Relaxed surfaces of NbTe4 (P4/ncc)

Miller indices refer to the conventional cell with roughly a = 9.3 Å, c = 21.0 Å. A slab's termination, or an adsorbate's site, needn't be the most stable one. Unless it was free, the lattice is the bulk crystal's, which may come from another functional.

A (101) slab (24 Nb and 96 Te atoms), relaxed in r2SCAN+rVV10 with the first 70 atoms held:
120
Lattice="9.2645 0 0 0 22.7156 0 0 0 33.0387" pbc="T T F"
Te 0.057 1.309 11.614
Te 7.733 20.141 11.619
Te 8.947 12.589 11.705
Nb 6.948 14.796 11.706
Te 1.417 8.709 11.871
Te 6.049 12.14 12.709
Nb 2.316 6.053 12.874
Te 4.315 8.26 12.875
Te 3.101 0.707 12.96
Nb 6.948 17.704 13.005
Te 4.689 19.54 12.966
Te 4.531 4.334 13.051
Te 3.101 12.019 13.065
Te 4.734 15.811 13.104
Te 6.049 0.524 13.288
Te 8.947 0.075 14.292
Te 1.454 3.783 14.285
Te 7.811 15.26 14.338
Nb 6.948 20.576 14.288
Te 0.057 11.417 14.411
Te 9.207 18.9 14.399
Te 7.811 3.819 14.524
Te 0.317 7.527 14.517
Nb 2.316 9.741 14.521
Te 1.454 15.058 14.471
Te 3.215 7.078 15.521
Te 4.531 14.506 15.705
Te 6.164 18.299 15.745
Te 4.734 3.268 15.758
Te 6.164 6.894 15.849
Te 4.575 10.777 15.844
Nb 2.316 12.613 15.804
Nb 6.948 1.549 15.935
Te 4.949 22.057 15.934
Te 3.215 18.177 16.1
Te 7.848 21.609 16.938
Nb 2.316 15.522 17.103
Te 0.317 17.729 17.104
Nb 6.948 4.457 17.235
Te 9.207 6.293 17.195
Te 1.531 10.176 17.19
Te 9.163 2.564 17.334
Te 0.102 13.803 17.28
Te 1.531 21.487 17.294
Te 7.848 9.992 17.517
Nb 6.948 7.329 18.517
Te 4.949 9.544 18.522
Te 3.179 13.251 18.515
Te 6.086 2.013 18.568
Te 4.689 5.653 18.628
Te 4.575 20.886 18.64
Te 3.179 1.81 18.7
Te 4.315 16.995 18.747
Te 6.086 13.288 18.753
Nb 2.316 19.209 18.751
Te 1.417 16.547 19.751
Te 0.102 1.259 19.935
Te 7.733 5.052 19.974
Te 9.163 12.736 19.988
Nb 2.316 22.081 20.034
Te 7.733 16.363 20.078
Te 0.057 20.246 20.073
Te 8.947 8.81 20.164
Nb 6.948 11.017 20.165
Te 1.417 4.93 20.33
Te 6.049 8.361 21.168
Nb 2.316 2.275 21.333
Te 4.315 4.482 21.334
Te 4.689 15.761 21.425
Te 3.101 19.644 21.419
Te 6.757 10.253 7.409
Te 2.664 21.742 7.562
Te 9.188 10.037 8.608
Te 0.151 21.621 8.585
Te 1.794 2.508 8.827
Te 9.057 6.119 8.914
Te 0.278 17.625 8.902
Te 7.712 13.763 9.032
Nb 7.132 8.235 9.337
Te 6.157 5.678 9.442
Nb 2.146 19.702 9.39
Te 3.14 17.161 9.48
Te 4.296 1.987 9.731
Te 5.148 13.36 9.658
Te 4.711 9.345 10.14
Nb 6.986 11.058 10.169
Nb 2.25 0.086 10.278
Te 3.235 5.576 10.282
Te 6.051 17.077 10.317
Te 4.478 20.81 10.35
Te 0.101 4.98 11.508
Nb 2.342 3.093 11.562
Te 9.166 16.506 11.555
Te 1.359 20.42 11.81
Te 7.735 8.883 11.891
Te 3.102 8.187 21.148
Te 5.992 19.366 21.228
Te 4.534 0.564 21.484
Te 4.733 12.09 21.53
Nb 6.974 13.977 21.477
Te 9.11 18.976 22.689
Te 1.419 22.709 22.722
Te 7.868 11.494 22.756
Nb 6.882 16.984 22.761
Nb 2.353 6.012 22.869
Te 0.078 7.725 22.898
Te 8.929 15.083 23.307
Te 0.516 3.711 23.381
Te 1.524 11.392 23.596
Nb 6.778 20.084 23.649
Te 7.772 22.625 23.558
Nb 2.5 8.835 23.702
Te 3.08 3.307 24.007
Te 4.424 10.952 24.125
Te 4.911 22.161 24.137
Te 6.426 14.562 24.211
Te 4.555 7.033 24.431
Te 4.784 18.165 24.454
Te 7.296 18.044 25.477
Te 2.125 6.817 25.63

A (101) slab (36 Nb and 144 Te atoms), relaxed in r2SCAN+rVV10 with the first 70 atoms held:
180
Lattice="9.2645 0 0 0 22.7156 0 0 0 41.4977" pbc="T T F"
Te 6.164 6.894 15.849
Te 4.575 10.777 15.844
Nb 6.948 1.549 15.935
Te 4.949 22.057 15.934
Te 3.215 18.177 16.1
Te 7.848 21.609 16.938
Nb 2.316 15.522 17.103
Te 0.317 17.729 17.104
Nb 6.948 4.457 17.235
Te 9.207 6.293 17.195
Te 1.531 10.176 17.19
Te 9.163 2.564 17.334
Te 0.102 13.803 17.28
Te 1.531 21.487 17.294
Te 7.848 9.992 17.517
Nb 6.948 7.329 18.517
Te 4.949 9.544 18.522
Te 3.179 13.251 18.515
Te 6.086 2.013 18.568
Te 4.689 5.653 18.628
Te 4.575 20.886 18.64
Te 3.179 1.81 18.7
Te 4.315 16.995 18.747
Te 6.086 13.288 18.753
Nb 2.316 19.209 18.751
Te 1.417 16.547 19.751
Te 0.102 1.259 19.935
Te 7.733 5.052 19.974
Te 9.163 12.736 19.988
Nb 2.316 22.081 20.034
Te 7.733 16.363 20.078
Te 0.057 20.246 20.073
Te 8.947 8.81 20.164
Nb 6.948 11.017 20.165
Te 1.417 4.93 20.33
Te 6.049 8.361 21.168
Nb 2.316 2.275 21.333
Te 4.315 4.482 21.334
Te 4.689 15.761 21.425
Te 3.101 19.644 21.419
Te 4.531 0.555 21.51
Te 3.101 8.24 21.524
Nb 6.948 13.926 21.464
Te 4.734 12.033 21.563
Te 6.049 19.461 21.747
Te 1.454 0.004 22.744
Nb 6.948 16.798 22.747
Te 7.811 11.481 22.797
Te 8.947 19.012 22.751
Te 0.057 7.639 22.87
Te 1.454 11.279 22.93
Te 9.207 15.121 22.858
Te 7.811 0.04 22.983
Te 0.317 3.748 22.976
Nb 2.316 5.962 22.98
Te 3.215 3.3 23.98
Te 4.531 10.728 24.164
Te 6.164 14.52 24.204
Te 4.734 22.205 24.217
Te 6.164 3.116 24.308
Te 4.575 6.999 24.303
Nb 2.316 8.834 24.263
Te 4.949 18.279 24.393
Nb 6.948 20.486 24.394
Te 3.215 14.399 24.559
Te 7.848 17.83 25.397
Te 1.531 6.397 25.649
Nb 2.316 11.743 25.562
Te 0.317 13.95 25.563
Te 9.207 2.514 25.654
Te 6.8 10.271 7.467
Te 2.617 21.699 7.532
Te 0.12 21.579 8.598
Te 9.219 10.046 8.688
Te 1.732 2.476 8.781
Te 9.049 6.115 8.907
Te 0.261 17.604 8.902
Te 7.712 13.742 9.032
Te 6.169 5.697 9.371
Nb 7.151 8.249 9.38
Te 3.109 17.145 9.45
Nb 2.127 19.686 9.394
Te 4.255 1.976 9.634
Te 5.16 13.311 9.7
Te 4.713 9.361 10.146
Nb 2.241 0.062 10.242
Te 3.209 5.576 10.238
Nb 7.006 11.065 10.24
Te 6.041 17.067 10.301
Te 4.472 20.795 10.321
Nb 2.329 3.081 11.498
Te 0.088 4.959 11.501
Te 0.059 1.27 11.594
Te 9.146 16.481 11.559
Te 9.015 12.59 11.73
Nb 6.931 14.753 11.676
Te 7.769 20.145 11.667
Te 1.38 20.408 11.836
Te 1.388 8.693 11.908
Te 7.706 8.864 11.951
Te 4.562 4.353 12.85
Te 6.082 12.15 12.843
Te 3.128 0.711 12.906
Nb 2.309 6.036 12.852
Te 4.274 8.254 12.852
Te 4.688 15.836 12.944
Te 3.172 12.017 13.047
Nb 6.937 17.692 12.994
Te 4.708 19.567 12.976
Te 6.052 0.526 13.268
Te 1.468 3.759 14.239
Te 8.938 0.064 14.329
Te 7.794 15.252 14.321
Nb 6.937 20.575 14.3
Te 0.085 11.426 14.407
Te 9.164 18.865 14.444
Te 7.795 3.813 14.537
Nb 2.329 9.74 14.521
Te 1.457 15.053 14.477
Te 0.331 7.503 14.56
Te 3.219 7.064 15.501
Te 4.508 14.546 15.621
Te 4.764 3.302 15.656
Te 6.141 18.28 15.724
Nb 2.331 12.615 15.798
Nb 6.964 0.676 25.7
Te 0.132 9.989 25.842
Te 1.508 17.727 25.774
Te 9.14 21.462 25.876
Te 7.851 6.228 25.997
Te 4.964 5.788 26.937
Nb 6.961 3.551 26.977
Te 3.163 9.479 26.961
Te 6.089 20.954 27.021
Te 4.718 1.865 27.09
Te 4.531 17.143 27.054
Te 4.306 13.227 27.169
Nb 2.305 15.432 27.197
Te 3.161 20.755 27.177
Te 6.101 9.533 27.258
Te 1.419 12.766 28.229
Te 7.805 1.275 28.451
Te 0.076 16.441 28.522
Nb 2.305 18.315 28.504
Te 8.906 5.038 28.645
Nb 6.942 7.256 28.645
Te 9.195 8.939 28.648
Te 7.761 12.581 28.592
Te 0.056 20.171 28.554
Te 1.45 1.142 28.654
Te 3.073 4.427 29.547
Te 6.02 4.598 29.59
Te 6.013 15.6 29.662
Te 4.382 0.701 29.768
Te 3.136 15.862 29.83
Nb 2.299 21.254 29.821
Te 4.691 12.022 29.904
Te 4.514 19.526 29.939
Te 4.72 8.333 29.997
Nb 6.961 10.211 30
Te 9.104 15.212 31.177
Te 1.409 18.94 31.196
Nb 2.374 2.226 31.258
Te 7.842 7.715 31.259
Nb 6.873 13.23 31.256
Te 0.08 3.93 31.352
Te 0.528 22.696 31.797
Te 8.887 11.315 31.864
Te 7.741 18.862 32.048
Nb 2.518 5.042 32.118
Te 1.537 7.595 32.127
Nb 6.76 16.321 32.103
Te 3.08 22.265 32.465
Te 4.417 7.177 32.591
Te 4.893 18.403 32.596
Te 6.364 10.815 32.716
Te 4.587 3.245 32.81
Te 4.752 14.428 32.9
Te 2.167 3.021 34.031
Te 7.249 14.309 33.965

A (211) slab (36 Nb and 144 Te atoms), relaxed in r2SCAN+rVV10 with the first 90 atoms held:
180
Lattice="20.7161 0 0 -8.2864 21.1503 0 0 0 29.6327" pbc="T T F"
Te 4.806 19.461 11.772
Te 15.242 1.805 11.997
Te 11.613 1.948 12.046
Nb 3.107 10.997 12.05
Nb 17.609 0.107 12.113
Te 9.014 8.995 12.144
Te 10.917 12.398 12.086
Te 1.722 19.522 12.078
Te 7.56 12.431 12.249
Te 5.298 9.003 12.357
Te -1.409 5.479 12.453
Te 0.917 9.038 12.532
Te -2.799 9.113 12.732
Nb 9.322 18.172 12.729
Te 16.223 5.54 12.759
Nb 3.107 7.036 12.841
Te -5.487 16.096 12.838
Te -3.793 19.669 12.811
Te 11.512 16.17 13.037
Te -6.877 19.73 13.117
Te 7.132 16.206 13.213
Te 4.869 12.778 13.32
Te 3.416 16.213 13.426
Te 9.103 2.11 13.524
Nb 3.107 3.952 13.457
Te 10.708 5.686 13.491
Te 1.512 12.81 13.484
Nb 9.322 14.212 13.52
Te 5.474 2.253 13.573
Te 7.624 5.747 13.798
Te 0.741 2.339 14.002
Nb 3.107 0.828 14.081
Te 17.827 2.226 14.103
Nb 9.322 11.088 14.144
Te -3.584 12.932 14.092
Te 7.653 19.964 14.117
Te 11.034 19.956 14.075
Te 11.694 9.399 14.167
Te 13.775 12.965 14.255
Te 15.447 9.403 14.36
Te 3.197 9.449 14.592
Te 1.438 5.915 14.811
Te 4.82 5.906 14.769
Nb 9.322 8.003 14.76
Te 6.951 9.52 14.772
Te 2.705 20.105 14.822
Te -2.808 16.5 14.861
Nb -5.179 18.017 14.872
Te -0.676 20.114 14.864
Te 0.946 16.571 15.04
Te 9.412 16.617 15.273
Te 11.084 13.056 15.377
Te 15.318 2.644 15.53
Te 17.207 6.056 15.516
Te 7.727 13.088 15.541
Nb -5.179 14.932 15.489
Te 13.166 16.621 15.466
Te 11.689 2.531 15.63
Nb 9.322 4.042 15.552
Te 13.825 6.064 15.558
Te -3.481 20.273 15.835
Te 6.956 2.617 16.059
Te 3.326 2.76 16.108
Nb 15.537 11.809 16.113
Te 2.631 13.21 16.149
Te -6.565 20.334 16.141
Nb 9.322 0.918 16.176
Te 0.727 9.807 16.207
Te -0.726 13.242 16.312
Te -2.989 9.814 16.42
Te 11.021 6.29 16.516
Te 13.347 9.85 16.595
Te 7.936 6.351 16.822
Te 9.631 9.924 16.795
Nb 1.036 18.984 16.792
Nb 15.537 7.848 16.904
Te 6.942 16.907 16.901
Te 8.637 20.48 16.873
Te 3.226 16.982 17.1
Te 5.552 20.541 17.18
Te -1.154 17.017 17.276
Te -3.417 13.589 17.383
Nb 15.537 4.763 17.52
Te 13.942 13.622 17.547
Te -4.871 17.025 17.489
Te 0.817 2.922 17.587
Te 17.904 3.065 17.636
Te 2.422 6.498 17.554
Nb 1.036 15.023 17.583
Te -0.663 6.559 17.861
Te 12.795 4.574 7.318
Te 10.736 1.194 7.546
Te 10.127 4.983 7.553
Te -2.102 11.875 7.755
Te -3.239 8.291 8.118
Te 15.979 12.006 8.34
Te 13.806 8.161 8.426
Te 4.123 18.904 8.513
Te 3.11 15.311 8.795
Te 1.482 18.862 8.961
Te -0.719 15.241 9.07
Te 18.772 4.889 9.276
Nb 11.848 6.287 9.373
Te 17.751 1.291 9.503
Te 13.774 1.459 9.492
Nb 11.409 3.208 9.493
Te 9.024 1.588 9.604
Te 16.042 4.91 9.573
Te -0.931 8.605 9.701
Te 4.366 12.045 9.789
Nb -2.798 13.458 9.938
Te 1.531 12.128 10.009
Nb 11.381 0.032 10.055
Nb -3.174 10.347 10.116
Te 11.303 8.795 10.307
Te 2.706 8.618 10.473
Te 5.353 15.63 10.477
Te 10.695 19.239 10.59
Nb 17.564 7.195 10.715
Te 7.626 19.329 10.722
Te 9.69 5.215 10.827
Te 15.19 8.758 10.803
Nb 3.082 17.254 10.808
Te -3.217 15.943 10.999
Te 13.259 4.902 11.081
Te 8.939 15.801 11.152
Te 4.582 5.23 11.342
Te 1.43 5.205 11.44
Nb 3.105 14.106 11.408
Te 0.711 15.807 11.441
Te 19.995 1.686 11.452
Te 3.266 1.854 11.516
Nb 17.63 3.253 11.466
Te -1.197 12.03 11.463
Te -4.784 12.4 11.565
Te 9.164 3.016 18.117
Te 8.927 13.62 18.067
Nb 15.516 1.617 18.167
Te 13.151 3.184 18.181
Te 3.432 10.213 18.191
Nb 1.039 11.914 18.224
Te 5.34 13.99 18.169
Te 2.713 20.815 18.192
Te -0.438 20.79 18.29
Te 15.92 10.219 18.48
Te 7.361 10.077 18.633
Te 11.6 21.118 18.552
Nb 1.062 8.766 18.824
Te 9.669 17.262 18.83
Te -5.547 20.806 18.805
Te 17.234 6.691 18.91
Nb 7.295 18.825 18.918
Te 14.165 6.781 19.042
Te -1.21 10.39 19.155
Te 1.437 17.402 19.159
Te 13.556 17.225 19.326
Nb 7.317 15.673 19.517
Nb 1.048 4.837 19.577
Te 2.612 13.892 19.624
Nb 6.942 12.562 19.695
Te -0.223 13.975 19.844
Te 5.074 17.415 19.932
Te 3.406 3.281 20.028
Nb 1.021 1.662 20.14
Te 19.372 3.411 20.141
Te 15.395 3.578 20.13
Te 8.817 21.11 20.06
Nb -7.705 19.733 20.26
Te 6.087 21.131 20.356
Te 4.862 10.779 20.563
Te 2.662 7.158 20.671
Te 1.033 10.709 20.837
Te 0.02 7.116 21.12
Te 11.054 17.859 21.207
Te 8.88 14.014 21.293
Te 7.382 17.729 21.515
Te 6.245 14.145 21.877
Te 1.694 3.676 22.087
Te -5.984 21.037 22.079
Te 20.35 0.295 22.315

A (110) slab (24 Nb and 96 Te atoms), relaxed in RPBE:
120
Lattice="13.4143 0 0 0 21.2261 0 0 0 25.8688" pbc="T T F"
Te 7.257 0.055 7.354
Te 5.887 3.525 7.389
Te 0.82 7.088 7.389
Te 12.864 10.558 7.354
Te 6.157 10.669 7.354
Te 7.527 14.138 7.389
Te 12.594 17.701 7.389
Te 0.55 21.171 7.354
Te 12.574 3.516 7.771
Te 7.547 7.097 7.771
Te 0.84 14.129 7.771
Te 5.867 17.71 7.771
Te 8.567 3.479 8.275
Te 11.554 7.134 8.275
Te 4.847 14.092 8.275
Te 1.86 17.747 8.275
Te 4.544 0.051 8.543
Te 2.163 10.562 8.543
Te 8.87 10.664 8.543
Te 11.251 21.175 8.543
Te 2.169 3.502 8.912
Te 4.538 7.111 8.912
Te 11.245 14.115 8.912
Te 8.876 17.724 8.912
Nb 6.645 1.784 9.619
Nb 0.062 8.829 9.619
Nb 6.769 12.397 9.619
Nb 13.352 19.442 9.619
Nb 0.031 1.444 9.679
Nb 6.618 5.032 9.681
Nb 0.089 5.581 9.681
Nb 6.676 9.169 9.679
Nb 13.383 12.057 9.679
Nb 6.796 15.645 9.681
Nb 13.325 16.194 9.681
Nb 6.738 19.782 9.679
Te 11.264 3.554 10.165
Te 8.858 7.059 10.165
Te 2.151 14.167 10.165
Te 4.556 17.672 10.165
Te 8.91 0.152 10.546
Te 11.211 10.461 10.546
Te 4.504 10.765 10.546
Te 2.203 21.074 10.546
Te 4.52 3.449 10.744
Te 2.187 7.164 10.744
Te 8.894 14.062 10.744
Te 11.228 17.777 10.744
Te 0.903 3.499 11.663
Te 5.805 7.115 11.663
Te 12.512 14.112 11.663
Te 7.61 17.728 11.663
Te 5.711 0.036 11.846
Te 7.681 3.492 11.792
Te 12.44 7.121 11.792
Te 0.996 10.577 11.846
Te 7.704 10.649 11.846
Te 5.733 14.105 11.792
Te 0.974 17.734 11.792
Te 12.418 21.19 11.846
Te 0.996 0.036 14.023
Te 5.711 10.577 14.023
Te 12.418 10.649 14.023
Te 7.704 21.19 14.023
Te 12.44 3.492 14.076
Te 7.681 7.121 14.076
Te 0.974 14.105 14.076
Te 5.733 17.734 14.076
Te 5.805 3.499 14.205
Te 0.903 7.115 14.205
Te 7.61 14.112 14.205
Te 12.512 17.728 14.205
Te 2.187 3.449 15.125
Te 4.52 7.164 15.125
Te 11.228 14.062 15.125
Te 8.894 17.777 15.125
Te 11.211 0.152 15.322
Te 8.91 10.461 15.322
Te 2.203 10.765 15.322
Te 4.504 21.074 15.322
Te 8.858 3.554 15.704
Te 11.264 7.059 15.704
Te 4.556 14.167 15.704
Te 2.151 17.672 15.704
Nb 6.676 1.444 16.19
Nb 0.089 5.032 16.188
Nb 6.618 5.581 16.188
Nb 0.031 9.169 16.19
Nb 6.738 12.057 16.19
Nb 13.325 15.645 16.188
Nb 6.796 16.194 16.188
Nb 13.383 19.782 16.19
Nb 0.062 1.784 16.25
Nb 6.645 8.829 16.25
Nb 13.352 12.397 16.25
Nb 6.769 19.442 16.25
Te 4.538 3.502 16.957
Te 2.169 7.111 16.957
Te 8.876 14.115 16.957
Te 11.245 17.724 16.957
Te 2.163 0.051 17.326
Te 4.544 10.562 17.326
Te 11.251 10.664 17.326
Te 8.87 21.175 17.326
Te 11.554 3.479 17.594
Te 8.567 7.134 17.594
Te 1.86 14.092 17.594
Te 4.847 17.747 17.594
Te 7.547 3.516 18.098
Te 12.574 7.097 18.098
Te 5.867 14.129 18.098
Te 0.84 17.71 18.098
Te 12.864 0.055 18.514
Te 0.82 3.525 18.48
Te 5.887 7.088 18.48
Te 7.257 10.558 18.514
Te 0.55 10.669 18.514
Te 12.594 14.138 18.48
Te 7.527 17.701 18.48
Te 6.157 21.171 18.514

A (110) slab with N added as an adsorbate (1 N, 24 Nb and 96 Te atoms), relaxed in RPBE with the first 72 atoms held:
121
Lattice="13.4143 0 0 0 21.2261 0 0 0 25.8688" pbc="T T F"
Te 7.257 0.055 6.104
Te 5.887 3.525 6.139
Te 0.82 7.088 6.139
Te 12.864 10.558 6.104
Te 6.157 10.669 6.104
Te 7.527 14.138 6.139
Te 12.594 17.701 6.139
Te 0.55 21.171 6.104
Te 12.574 3.516 6.521
Te 7.547 7.097 6.521
Te 0.84 14.129 6.521
Te 5.867 17.71 6.521
Te 8.567 3.479 7.025
Te 11.554 7.134 7.025
Te 4.847 14.092 7.025
Te 1.86 17.747 7.025
Te 4.544 0.051 7.293
Te 2.163 10.562 7.293
Te 8.87 10.664 7.293
Te 11.251 21.175 7.293
Te 2.169 3.502 7.662
Te 4.538 7.111 7.662
Te 11.245 14.115 7.662
Te 8.876 17.724 7.662
Nb 0.031 1.444 8.429
Nb 6.645 1.784 8.369
Nb 6.618 5.032 8.431
Nb 0.089 5.581 8.431
Nb 0.062 8.829 8.369
Nb 6.676 9.169 8.429
Nb 13.383 12.057 8.429
Nb 6.769 12.397 8.369
Nb 6.796 15.645 8.431
Nb 13.325 16.194 8.431
Nb 13.352 19.442 8.369
Nb 6.738 19.782 8.429
Te 11.264 3.554 8.915
Te 8.858 7.059 8.915
Te 2.151 14.167 8.915
Te 4.556 17.672 8.915
Te 8.91 0.152 9.296
Te 11.211 10.461 9.296
Te 4.504 10.765 9.296
Te 2.203 21.074 9.296
Te 4.52 3.449 9.494
Te 2.187 7.164 9.494
Te 8.894 14.062 9.494
Te 11.228 17.777 9.494
Te 0.903 3.499 10.413
Te 5.805 7.115 10.413
Te 12.512 14.112 10.413
Te 7.61 17.728 10.413
Te 7.681 3.492 10.542
Te 12.44 7.121 10.542
Te 5.733 14.105 10.542
Te 0.974 17.734 10.542
Te 5.711 0.036 10.596
Te 0.996 10.577 10.596
Te 7.704 10.649 10.596
Te 12.418 21.19 10.596
Te 0.996 0.036 12.773
Te 12.44 3.492 12.826
Te 7.681 7.121 12.826
Te 5.711 10.577 12.773
Te 12.418 10.649 12.773
Te 0.974 14.105 12.826
Te 5.733 17.734 12.826
Te 7.704 21.19 12.773
Te 5.805 3.499 12.955
Te 0.903 7.115 12.955
Te 7.61 14.112 12.955
Te 12.512 17.728 12.955
Te 11.202 14.092 13.828
Te 2.192 3.455 13.885
Te 4.561 7.229 13.947
Te 8.884 17.77 13.873
Te 8.946 10.476 13.969
Te 2.147 10.808 14.033
Te 11.211 0.155 14.068
Te 4.497 21.071 14.074
Te 8.867 3.535 14.429
Te 11.287 7.029 14.433
Te 4.569 14.088 14.542
Te 2.141 17.661 14.467
Nb 6.673 1.44 14.937
Nb 0.095 5.031 14.939
Nb 6.644 5.579 14.945
Nb 0.005 9.164 14.904
Nb 13.304 12.412 14.947
Nb 13.287 15.648 14.933
Nb 6.796 16.181 14.944
Nb 13.376 19.783 14.943
Nb 0.064 1.785 15.002
Nb 6.804 12.039 14.994
Nb 6.765 19.437 15
Nb 6.774 8.834 15.055
Te 4.549 3.508 15.718
Te 2.169 7.14 15.718
Te 8.894 14.121 15.693
Te 11.227 17.734 15.708
Te 11.186 10.666 15.92
N 2.885 10.988 15.98
Te 2.159 0.046 16.078
Te 8.866 21.171 16.073
Te 11.555 3.479 16.339
Te 8.675 7.063 16.301
Te 1.803 14.09 16.33
Te 4.847 17.734 16.347
Te 4.906 10.52 16.589
Te 7.569 3.5 16.832
Te 12.588 7.111 16.851
Te 5.931 14.123 16.903
Te 0.817 17.702 16.852
Te 1.074 10.649 17.034
Te 0.821 3.526 17.235
Te 7.759 10.554 17.226
Te 12.542 14.104 17.22
Te 7.535 17.702 17.228
Te 12.858 0.058 17.269
Te 6.024 7.074 17.283
Te 6.157 21.166 17.267

A (110) slab (24 Nb and 96 Te atoms), relaxed in RPBE with the first 72 atoms held:
120
Lattice="13.4143 0 0 0 21.2261 0 0 0 25.8688" pbc="T T F"
Te 7.257 0.055 6.104
Te 5.887 3.525 6.139
Te 0.82 7.088 6.139
Te 12.864 10.558 6.104
Te 6.157 10.669 6.104
Te 7.527 14.138 6.139
Te 12.594 17.701 6.139
Te 0.55 21.171 6.104
Te 12.574 3.516 6.521
Te 7.547 7.097 6.521
Te 0.84 14.129 6.521
Te 5.867 17.71 6.521
Te 8.567 3.479 7.025
Te 11.554 7.134 7.025
Te 4.847 14.092 7.025
Te 1.86 17.747 7.025
Te 4.544 0.051 7.293
Te 2.163 10.562 7.293
Te 8.87 10.664 7.293
Te 11.251 21.175 7.293
Te 2.169 3.502 7.662
Te 4.538 7.111 7.662
Te 11.245 14.115 7.662
Te 8.876 17.724 7.662
Nb 0.031 1.444 8.429
Nb 6.645 1.784 8.369
Nb 6.618 5.032 8.431
Nb 0.089 5.581 8.431
Nb 0.062 8.829 8.369
Nb 6.676 9.169 8.429
Nb 13.383 12.057 8.429
Nb 6.769 12.397 8.369
Nb 6.796 15.645 8.431
Nb 13.325 16.194 8.431
Nb 13.352 19.442 8.369
Nb 6.738 19.782 8.429
Te 11.264 3.554 8.915
Te 8.858 7.059 8.915
Te 2.151 14.167 8.915
Te 4.556 17.672 8.915
Te 8.91 0.152 9.296
Te 11.211 10.461 9.296
Te 4.504 10.765 9.296
Te 2.203 21.074 9.296
Te 4.52 3.449 9.494
Te 2.187 7.164 9.494
Te 8.894 14.062 9.494
Te 11.228 17.777 9.494
Te 0.903 3.499 10.413
Te 5.805 7.115 10.413
Te 12.512 14.112 10.413
Te 7.61 17.728 10.413
Te 7.681 3.492 10.542
Te 12.44 7.121 10.542
Te 5.733 14.105 10.542
Te 0.974 17.734 10.542
Te 5.711 0.036 10.596
Te 0.996 10.577 10.596
Te 7.704 10.649 10.596
Te 12.418 21.19 10.596
Te 0.996 0.036 12.773
Te 12.44 3.492 12.826
Te 7.681 7.121 12.826
Te 5.711 10.577 12.773
Te 12.418 10.649 12.773
Te 0.974 14.105 12.826
Te 5.733 17.734 12.826
Te 7.704 21.19 12.773
Te 5.805 3.499 12.955
Te 0.903 7.115 12.955
Te 7.61 14.112 12.955
Te 12.512 17.728 12.955
Te 4.59 7.014 13.944
Te 11.241 14.061 13.874
Te 8.892 17.802 13.881
Te 11.219 0.135 14.01
Te 2.216 3.435 13.95
Te 4.58 0.013 14.13
Te 8.907 10.437 14.066
Te 2.216 10.766 14.068
Te 8.947 3.563 14.152
Te 11.292 7.07 14.416
Te 2.152 17.684 14.448
Te 4.55 14.166 14.462
Nb 0.07 5.007 14.937
Nb 0.044 9.176 14.937
Nb 6.753 12.053 14.94
Nb 13.33 15.641 14.94
Nb 6.813 16.207 14.937
Nb 13.379 19.783 14.937
Nb 0.023 1.783 14.987
Nb 6.773 1.769 15.013
Nb 6.703 5.266 15.016
Nb 6.662 8.707 15.005
Nb 13.36 12.396 15.002
Nb 6.79 19.581 14.991
Te 2.165 7.078 15.709
Te 8.889 14.116 15.709
Te 11.253 17.731 15.712
Te 8.931 0.056 16.013
Te 4.544 3.49 15.971
Te 2.125 0.08 16.112
Te 4.576 10.514 16.057
Te 11.255 10.658 16.067
Te 11.358 3.484 16.161
Te 8.628 7.034 16.283
Te 4.868 17.811 16.301
Te 1.861 14.09 16.351
Te 12.572 7.085 16.83
Te 5.876 14.137 16.85
Te 0.844 17.715 16.846
Te 12.824 0.064 17.249
Te 0.692 3.512 17.235
Te 7.285 3.519 17.236
Te 5.956 7.01 17.237
Te 7.288 10.512 17.246
Te 12.594 14.136 17.233
Te 7.552 17.761 17.205
Te 6.217 0.022 17.258
Te 0.551 10.662 17.269
